Relaxed structures from a DFT study of B on C's site at the Lomer edge dislocation in C (Fd-3m)

They can include metastable forms and reference structures, such as a clean host or a free molecule. Learned potentials proposed many of the starting structures, and made any amorphous part.

The defect in the dipole's cell (BC559, charge -1), relaxed in r2SCAN:
560
Lattice="12.608 -12.6352 -1.2587 12.6073 12.6352 1.2585 0 0 10.0687" pbc="T T T"
C 12.605 -11.273 -0.001
C 13.978 -10.38 -0.001
C 11.468 -10.335 0
C 12.908 -7.666 0
C 15.444 -7.689 0.001
C 7.975 -7.566 -0.001
C 10.435 -7.631 -0.001
C 11.686 -6.758 -0.001
C 14.189 -6.771 0
C 16.749 -6.784 0
C 6.722 -6.733 -0.001
C 9.223 -6.739 -0.001
C 5.481 -4.229 -0.001
C 7.963 -4.229 -0.001
C 10.399 -4.131 -0.001
C 12.866 -4.069 -0.001
C 15.412 -4.032 -0.001
C 18.017 -3.968 -0.003
C 20.642 -3.968 -0.003
C 6.722 -3.431 -0.001
C 4.309 -3.303 -0.001
C 9.134 -3.303 -0.001
C 11.558 -3.189 -0.001
C 14.065 -3.148 -0.001
C 16.65 -3.087 -0.002
C 22.009 -3.087 -0.002
C 19.33 -2.98 0.006
C 5.922 -0.846 -0.001
C 7.522 -0.846 -0.001
C 0.979 -0.472 -0.001
C 3.493 -0.545 -0.001
C 9.95 -0.545 -0.001
C 12.465 -0.472 -0.001
C 15 -0.423 -0.001
C 23.659 -0.423 -0.001
C 17.599 -0.304 0.001
C 21.06 -0.304 0.001
C 12.464 -12.16 1.258
C 14.064 -9.486 1.258
C 11.559 -9.442 1.258
C 12.866 -8.563 1.258
C 15.41 -8.601 1.258
C 10.399 -8.501 1.258
C 6.722 -5.898 1.258
C 9.223 -5.892 1.258
C 11.686 -5.874 1.258
C 14.19 -5.862 1.258
C 16.752 -5.852 1.258
C 19.33 -5.844 1.256
C 5.469 -5.065 1.258
C 7.975 -5.065 1.258
C 10.435 -5.001 1.258
C 12.908 -4.966 1.258
C 15.445 -4.945 1.258
C 18.034 -4.901 1.256
C 6.722 -2.623 1.258
C 4.375 -2.437 1.258
C 9.068 -2.436 1.258
C 11.468 -2.297 1.258
C 13.979 -2.253 1.258
C 16.582 -2.183 1.258
C 22.077 -2.183 1.258
C 19.33 -2.079 1.266
C 5.636 -1.673 1.258
C 7.808 -1.673 1.258
C 3.313 -1.433 1.258
C 10.131 -1.433 1.258
C 12.605 -1.359 1.258
C 15.14 -1.308 1.258
C 23.519 -1.308 1.258
C 17.771 -1.184 1.259
C 20.888 -1.185 1.259
C 5.166 1.19 1.258
C 8.277 1.19 1.258
C 2.532 1.311 1.258
C 10.912 1.31 1.258
C 13.447 1.362 1.258
C 15.92 1.437 1.258
C 22.739 1.437 1.258
C 18.244 1.678 1.258
C 20.415 1.678 1.258
C 6.721 2.077 1.258
C 3.974 2.186 1.258
C 9.469 2.186 1.258
C 12.073 2.255 1.258
C 14.583 2.3 1.258
C 16.983 2.441 1.258
C 21.676 2.44 1.258
C 19.329 2.628 1.259
C 5.426 4.906 1.258
C 8.017 4.906 1.258
C 10.607 4.946 1.259
C 13.143 4.969 1.258
C 15.616 5.005 1.258
C 18.076 5.069 1.258
C 6.722 5.851 1.256
C 9.302 5.851 1.259
C 11.862 5.864 1.258
C 14.365 5.877 1.258
C 16.828 5.896 1.258
C 15.652 8.504 1.258
C 10.639 8.603 1.258
C 13.185 8.566 1.258
C 14.492 9.446 1.258
C 11.986 9.488 1.258
C 12.605 -11.273 2.517
C 13.978 -10.381 2.516
C 11.468 -10.335 2.516
C 12.908 -7.666 2.517
C 15.445 -7.688 2.516
C 7.975 -7.566 2.517
C 10.435 -7.631 2.517
C 11.686 -6.758 2.517
C 14.189 -6.77 2.517
C 16.752 -6.78 2.516
C 6.722 -6.733 2.517
C 9.223 -6.739 2.517
C 5.481 -4.229 2.517
C 7.963 -4.229 2.517
C 10.399 -4.131 2.517
C 12.866 -4.069 2.517
C 15.412 -4.032 2.516
C 18.017 -3.97 2.516
C 20.642 -3.97 2.516
C 6.722 -3.431 2.517
C 4.309 -3.303 2.517
C 9.134 -3.303 2.517
C 11.558 -3.189 2.516
C 14.064 -3.148 2.516
C 16.649 -3.087 2.516
C 22.01 -3.087 2.516
C 19.33 -2.995 2.516
C 5.922 -0.846 2.517
C 7.522 -0.846 2.517
C 0.979 -0.472 2.517
C 3.493 -0.545 2.517
C 9.95 -0.545 2.517
C 12.465 -0.472 2.516
C 14.999 -0.423 2.516
C 23.66 -0.423 2.516
C 17.604 -0.309 2.516
C 21.055 -0.309 2.516
C 4.998 0.313 2.517
C 8.445 0.313 2.517
C 2.39 0.426 2.517
C 11.053 0.426 2.517
C 13.588 0.475 2.516
C 16.101 0.55 2.516
C 22.558 0.55 2.516
C 18.529 0.85 2.516
C 20.13 0.85 2.516
C 6.722 3 2.517
C 4.041 3.09 2.517
C 9.403 3.09 2.517
C 11.988 3.15 2.517
C 14.493 3.193 2.517
C 16.917 3.307 2.517
C 21.742 3.307 2.516
C 19.329 3.436 2.516
C 5.409 3.973 2.517
C 8.034 3.973 2.517
C 10.641 4.034 2.517
C 13.185 4.072 2.517
C 15.652 4.135 2.517
C 18.088 4.234 2.516
C 20.57 4.234 2.516
C 16.828 6.743 2.516
C 9.299 6.783 2.516
C 11.861 6.773 2.517
C 14.365 6.761 2.517
C 15.616 7.634 2.516
C 8.017 7.734 2.515
C 10.606 7.69 2.516
C 13.143 7.669 2.516
C 14.582 10.338 2.516
C 12.072 10.383 2.516
C 13.445 11.276 2.516
C 12.463 -12.161 3.775
C 14.063 -9.486 3.775
C 11.558 -9.443 3.775
C 12.866 -8.563 3.775
C 15.41 -8.602 3.775
C 10.399 -8.501 3.775
C 6.722 -5.898 3.775
C 9.223 -5.892 3.775
C 11.686 -5.874 3.775
C 14.19 -5.862 3.775
C 16.752 -5.852 3.775
C 19.33 -5.844 3.776
C 5.469 -5.065 3.775
C 7.975 -5.065 3.775
C 10.435 -5.001 3.775
C 12.908 -4.966 3.775
C 15.445 -4.945 3.775
C 18.034 -4.901 3.777
C 6.722 -2.623 3.775
C 4.375 -2.437 3.775
C 9.068 -2.436 3.775
C 11.468 -2.297 3.775
C 13.979 -2.253 3.775
C 16.582 -2.183 3.775
C 22.077 -2.183 3.775
C 19.33 -2.079 3.767
C 5.636 -1.673 3.775
C 7.808 -1.673 3.775
C 3.313 -1.433 3.775
C 10.131 -1.433 3.775
C 12.605 -1.359 3.775
C 15.14 -1.308 3.775
C 23.519 -1.308 3.775
C 17.771 -1.184 3.773
C 20.888 -1.185 3.773
C 5.166 1.19 3.775
C 8.277 1.19 3.775
C 2.531 1.31 3.775
C 10.912 1.31 3.775
C 13.447 1.362 3.775
C 15.92 1.437 3.775
C 22.739 1.437 3.775
C 18.244 1.678 3.775
C 20.415 1.678 3.775
C 6.722 2.076 3.775
C 3.974 2.186 3.775
C 9.469 2.186 3.775
C 12.073 2.255 3.775
C 14.583 2.3 3.775
C 16.983 2.441 3.775
C 21.676 2.44 3.775
C 19.329 2.628 3.774
C 5.427 4.907 3.775
C 8.016 4.907 3.775
C 10.606 4.947 3.775
C 13.143 4.969 3.775
C 15.616 5.005 3.775
C 18.076 5.069 3.775
C 6.722 5.851 3.775
C 9.299 5.855 3.775
C 11.862 5.865 3.775
C 14.365 5.878 3.775
C 16.828 5.896 3.775
C 15.652 8.504 3.775
C 10.639 8.603 3.775
C 13.185 8.566 3.775
C 14.492 9.446 3.775
C 11.987 9.488 3.775
C 12.604 -11.274 5.034
C 13.978 -10.38 5.034
C 11.467 -10.336 5.034
C 12.908 -7.666 5.034
C 15.444 -7.689 5.032
C 7.975 -7.567 5.034
C 10.435 -7.631 5.034
C 11.686 -6.758 5.034
C 14.189 -6.771 5.033
C 16.749 -6.784 5.033
C 6.722 -6.733 5.034
C 9.223 -6.74 5.034
C 5.481 -4.229 5.034
C 7.963 -4.229 5.034
C 10.399 -4.131 5.034
C 12.866 -4.069 5.034
C 15.412 -4.032 5.034
C 18.017 -3.968 5.036
C 20.642 -3.968 5.036
C 6.722 -3.431 5.034
C 4.309 -3.303 5.034
C 9.134 -3.303 5.034
C 11.558 -3.19 5.034
C 14.065 -3.148 5.034
C 16.65 -3.087 5.035
C 22.009 -3.087 5.035
C 19.33 -2.98 5.027
C 5.922 -0.846 5.034
C 7.522 -0.846 5.034
C 0.979 -0.472 5.034
C 3.493 -0.545 5.034
C 9.95 -0.545 5.034
C 12.465 -0.472 5.034
C 15 -0.423 5.034
C 23.659 -0.423 5.034
C 17.599 -0.304 5.032
C 21.06 -0.305 5.032
C 4.998 0.313 5.034
C 8.445 0.313 5.034
C 2.39 0.426 5.034
C 11.053 0.426 5.034
C 13.588 0.474 5.034
C 16.102 0.549 5.031
C 22.557 0.549 5.031
C 18.528 0.851 5.032
C 20.13 0.851 5.032
C 6.722 3 5.034
C 4.041 3.09 5.034
C 9.403 3.09 5.034
C 11.988 3.15 5.033
C 14.493 3.192 5.034
C 16.917 3.306 5.034
C 21.742 3.306 5.034
C 19.329 3.436 5.033
C 5.409 3.973 5.034
C 8.034 3.973 5.034
C 10.641 4.034 5.033
C 13.186 4.072 5.034
C 15.653 4.134 5.034
C 18.088 4.233 5.033
C 20.57 4.233 5.033
C 16.828 6.743 5.034
C 9.299 6.783 5.034
C 11.861 6.773 5.034
C 14.365 6.761 5.034
C 15.616 7.634 5.034
C 8.017 7.734 5.036
C 10.606 7.69 5.034
C 13.143 7.669 5.034
C 14.582 10.338 5.034
C 12.072 10.383 5.034
C 13.445 11.276 5.034
C 12.462 -12.161 6.292
C 14.064 -9.485 6.292
C 11.558 -9.443 6.292
C 12.866 -8.563 6.292
C 15.411 -8.601 6.292
C 10.399 -8.501 6.292
C 6.722 -5.898 6.292
C 9.223 -5.892 6.292
C 11.686 -5.875 6.292
C 14.189 -5.862 6.292
C 16.751 -5.857 6.287
C 19.33 -5.844 6.294
C 5.469 -5.065 6.292
C 7.975 -5.065 6.292
C 10.435 -5.001 6.292
C 12.907 -4.967 6.292
C 15.443 -4.946 6.292
C 18.022 -4.907 6.296
C 6.722 -2.623 6.292
C 4.375 -2.437 6.292
C 9.068 -2.436 6.292
C 11.469 -2.297 6.292
C 13.98 -2.253 6.293
C 16.588 -2.184 6.293
C 22.071 -2.184 6.293
C 19.33 -2.034 6.259
C 5.636 -1.673 6.292
C 7.808 -1.673 6.292
C 3.313 -1.433 6.292
C 10.131 -1.433 6.292
C 12.606 -1.36 6.292
C 15.144 -1.31 6.292
C 23.515 -1.31 6.292
C 17.787 -1.182 6.282
C 20.872 -1.182 6.282
C 5.166 1.19 6.292
C 8.277 1.19 6.292
C 2.531 1.311 6.292
C 10.912 1.31 6.292
C 13.447 1.361 6.292
C 15.921 1.435 6.292
C 22.737 1.435 6.292
C 18.244 1.677 6.292
C 20.415 1.677 6.292
C 6.721 2.077 6.292
C 3.974 2.186 6.292
C 9.469 2.186 6.292
C 12.073 2.255 6.292
C 14.584 2.299 6.292
C 16.983 2.44 6.292
C 21.675 2.44 6.292
C 19.329 2.627 6.292
C 5.426 4.906 6.292
C 8.017 4.906 6.292
C 10.607 4.946 6.291
C 13.144 4.969 6.292
C 15.616 5.004 6.292
C 18.076 5.068 6.292
C 6.722 5.851 6.294
C 9.302 5.851 6.291
C 11.862 5.864 6.292
C 14.366 5.877 6.292
C 16.828 5.896 6.292
C 15.652 8.504 6.292
C 10.639 8.603 6.293
C 13.185 8.566 6.292
C 14.492 9.446 6.292
C 11.986 9.487 6.292
C 9.301 6.778 7.546
C 12.604 -11.274 7.551
C 13.978 -10.38 7.551
C 11.467 -10.336 7.551
C 12.908 -7.666 7.551
C 15.445 -7.688 7.551
C 7.975 -7.567 7.551
C 10.435 -7.631 7.551
C 11.686 -6.758 7.551
C 14.189 -6.771 7.551
C 16.751 -6.782 7.551
C 6.722 -6.733 7.551
C 9.223 -6.739 7.551
C 5.481 -4.229 7.551
C 7.963 -4.229 7.551
C 10.398 -4.131 7.551
C 12.864 -4.069 7.551
C 15.404 -4.03 7.551
C 17.989 -3.987 7.551
C 20.67 -3.987 7.551
C 6.722 -3.431 7.551
C 4.309 -3.303 7.551
C 9.134 -3.303 7.551
C 11.557 -3.19 7.551
C 14.061 -3.149 7.551
C 16.643 -3.098 7.551
C 22.016 -3.099 7.551
B 19.33 -2.989 7.551
C 5.922 -0.846 7.551
C 7.522 -0.846 7.551
C 0.978 -0.472 7.551
C 3.493 -0.545 7.551
C 9.951 -0.545 7.551
C 12.465 -0.473 7.551
C 15.002 -0.425 7.551
C 23.657 -0.425 7.551
C 17.613 -0.312 7.551
C 21.046 -0.312 7.551
C 4.998 0.313 7.551
C 8.445 0.313 7.551
C 2.39 0.426 7.551
C 11.053 0.426 7.551
C 13.589 0.474 7.551
C 16.106 0.546 7.551
C 22.553 0.547 7.551
C 18.531 0.85 7.551
C 20.128 0.85 7.551
C 6.722 3 7.551
C 4.041 3.09 7.551
C 9.403 3.09 7.551
C 11.988 3.15 7.551
C 14.493 3.192 7.551
C 16.917 3.306 7.551
C 21.742 3.306 7.551
C 19.329 3.435 7.551
C 5.409 3.973 7.551
C 8.034 3.973 7.551
C 10.64 4.034 7.551
C 13.186 4.072 7.551
C 15.653 4.134 7.551
C 18.088 4.233 7.551
C 20.57 4.233 7.551
C 16.828 6.743 7.551
C 11.862 6.773 7.55
C 14.365 6.761 7.551
C 15.616 7.634 7.551
C 8.029 7.728 7.555
C 10.608 7.689 7.551
C 13.144 7.668 7.551
C 14.582 10.338 7.551
C 12.071 10.383 7.551
C 13.445 11.276 7.551
C 12.463 -12.161 8.809
C 14.064 -9.485 8.809
C 11.558 -9.443 8.809
C 12.866 -8.563 8.809
C 15.411 -8.601 8.809
C 10.399 -8.501 8.809
C 6.722 -5.898 8.809
C 9.223 -5.892 8.809
C 11.686 -5.874 8.809
C 14.189 -5.862 8.81
C 16.751 -5.857 8.815
C 19.33 -5.844 8.808
C 5.469 -5.065 8.809
C 7.975 -5.065 8.809
C 10.435 -5.001 8.809
C 12.907 -4.967 8.809
C 15.443 -4.946 8.81
C 18.022 -4.907 8.805
C 6.722 -2.623 8.809
C 4.375 -2.437 8.81
C 9.068 -2.436 8.809
C 11.469 -2.297 8.809
C 13.98 -2.253 8.809
C 16.588 -2.184 8.808
C 22.071 -2.184 8.808
C 19.33 -2.034 8.842
C 5.636 -1.673 8.809
C 7.808 -1.673 8.809
C 3.313 -1.433 8.81
C 10.131 -1.433 8.809
C 12.606 -1.36 8.809
C 15.144 -1.309 8.809
C 23.515 -1.31 8.809
C 17.787 -1.182 8.82
C 20.872 -1.182 8.82
C 5.166 1.19 8.809
C 8.277 1.19 8.809
C 2.531 1.311 8.809
C 10.912 1.311 8.809
C 13.447 1.362 8.809
C 15.921 1.435 8.81
C 22.737 1.435 8.809
C 18.244 1.677 8.81
C 20.415 1.677 8.81
C 6.721 2.077 8.809
C 3.974 2.186 8.809
C 9.469 2.186 8.809
C 12.073 2.255 8.809
C 14.584 2.299 8.809
C 16.983 2.44 8.81
C 21.675 2.44 8.81
C 19.329 2.627 8.81
C 5.426 4.907 8.809
C 8.017 4.907 8.809
C 10.606 4.947 8.809
C 13.143 4.969 8.809
C 15.616 5.004 8.809
C 18.076 5.068 8.809
C 6.722 5.851 8.809
C 9.301 5.853 8.809
C 11.862 5.864 8.809
C 14.365 5.877 8.809
C 16.828 5.896 8.809
C 15.653 8.504 8.809
C 10.647 8.605 8.809
C 13.187 8.566 8.809
C 14.494 9.445 8.809
C 11.99 9.486 8.809
C 4.998 0.313 10.068
C 8.445 0.313 10.068
C 2.39 0.426 10.068
C 11.053 0.426 10.068
C 13.588 0.475 10.068
C 16.102 0.549 10.07
C 22.557 0.549 10.07
C 18.528 0.851 10.07
C 20.13 0.851 10.07
C 6.722 3 10.068
C 4.041 3.09 10.068
C 9.402 3.09 10.068
C 11.988 3.15 10.068
C 14.493 3.192 10.068
C 16.917 3.306 10.068
C 21.742 3.306 10.068
C 19.329 3.436 10.068
C 5.409 3.973 10.068
C 8.034 3.973 10.068
C 10.64 4.034 10.068
C 13.186 4.072 10.068
C 15.652 4.134 10.068
C 18.088 4.233 10.068
C 20.57 4.233 10.068
C 16.828 6.743 10.068
C 9.301 6.778 10.073
C 11.862 6.773 10.069
C 14.365 6.761 10.068
C 15.616 7.634 10.068
C 8.029 7.728 10.064
C 10.608 7.689 10.068
C 13.144 7.668 10.068
C 14.582 10.338 10.068
C 12.071 10.383 10.068
C 13.445 11.276 10.068
